Relaxed structures from a DFT study of gaseous AlCl3(SMe2); name: trichloro(dimethyl sulfide)aluminium

They can include metastable forms and fragments. An ion may have rearranged or come apart. Learned potentials proposed many of the starting structures.

The neutral form of AlCl3(SMe2) (1 Al, 2 C, 3 Cl, 6 H and 1 S atoms, singlet), relaxed in ωB97X-D3(BJ):
13
pbc="F F F"
Al -1.336 0.714 1.214
Cl -0.531 2.505 0.428
Cl -3.283 0.252 0.562
Cl -0.814 0.303 3.211
C -0.286 -0.431 -1.624
S -0.086 -0.945 0.084
C 1.595 -0.42 0.436
H -0.044 0.635 -1.729
H -1.34 -0.597 -1.883
H 0.357 -1.048 -2.266
H 2.295 -1.035 -0.144
H 1.757 -0.58 1.51
H 1.714 0.646 0.2

The cation of AlCl3(SMe2) (1 Al, 2 C, 3 Cl, 6 H and 1 S atoms, charge +1, doublet), relaxed in ωB97X-D3(BJ):
13
pbc="F F F"
Al -2.212 0.954 2.016
Cl -0.22 1.418 1.486
Cl -2.97 -0.642 0.944
Cl -3.175 2.043 3.442
C -0.24 -0.353 -1.578
S 0.42 -0.995 -0.063
C 2.12 -0.495 -0.139
H -0.055 0.729 -1.633
H -1.316 -0.571 -1.589
H 0.265 -0.863 -2.415
H 2.608 -1.072 -0.942
H 2.583 -0.733 0.828
H 2.189 0.58 -0.356

The anion of AlCl3(SMe2) (1 Al, 2 C, 3 Cl, 6 H and 1 S atoms, charge -1, doublet), relaxed in ωB97X-D3(BJ):
13
pbc="F F F"
Al -1.585 0.869 1.149
Cl -0.09 2.298 0.511
Cl -3.417 1.37 0.114
Cl -1.871 0.981 3.279
C -0.795 -0.965 -1.163
S -0.947 -1.198 0.633
C 2.748 -0.147 0.022
H -0.038 -0.202 -1.4
H -1.756 -0.66 -1.601
H -0.485 -1.919 -1.614
H 3.616 -0.772 -0.202
H 1.832 -0.584 0.428
H 2.788 0.93 -0.156

The neutral form of AlCl2(SMe2) (1 Al, 2 C, 2 Cl, 6 H and 1 S atoms, doublet), relaxed in ωB97X-D3(BJ):
12
pbc="F F F"
Al -2.075 -0.653 -0.619
Cl -2.671 -1.735 1.128
Cl -0.735 -1.773 -1.873
C 0.517 1.403 -0.863
S -0.452 0.757 0.507
C 0.678 -0.474 1.175
H 1.392 1.92 -0.47
H 0.807 0.59 -1.528
H -0.112 2.111 -1.401
H 1.548 0.03 1.594
H 0.965 -1.174 0.391
H 0.137 -1.003 1.958

The cation of AlCl2(SMe2) (1 Al, 2 C, 2 Cl, 6 H and 1 S atoms, charge +1, singlet), relaxed in ωB97X-D3(BJ):
12
pbc="F F F"
Al -1.768 -0.949 -0.54
Cl -2.218 -2.429 0.783
Cl -2.232 -0.54 -2.48
C 0.666 1.15 -0.985
S -0.404 0.637 0.378
C 0.691 -0.292 1.475
H 1.362 1.888 -0.589
H 1.199 0.299 -1.406
H 0.026 1.612 -1.736
H 1.387 0.422 1.916
H 1.223 -1.069 0.931
H 0.067 -0.727 2.254

The anion of AlCl2(SMe2) (1 Al, 2 C, 2 Cl, 6 H and 1 S atoms, charge -1, singlet), relaxed in ωB97X-D3(BJ):
12
pbc="F F F"
Al -2.461 -0.652 -2.711
Cl -0.199 -0.367 -2.778
Cl -2.727 -0.407 -0.459
C 0.43 1.509 0.511
S 1.423 0.375 1.498
C 0.8 -1.183 0.844
H 0.622 1.359 -0.551
H 0.708 2.524 0.801
H -0.633 1.348 0.696
H 1.327 -1.988 1.36
H 0.983 -1.248 -0.229
H -0.273 -1.27 1.017
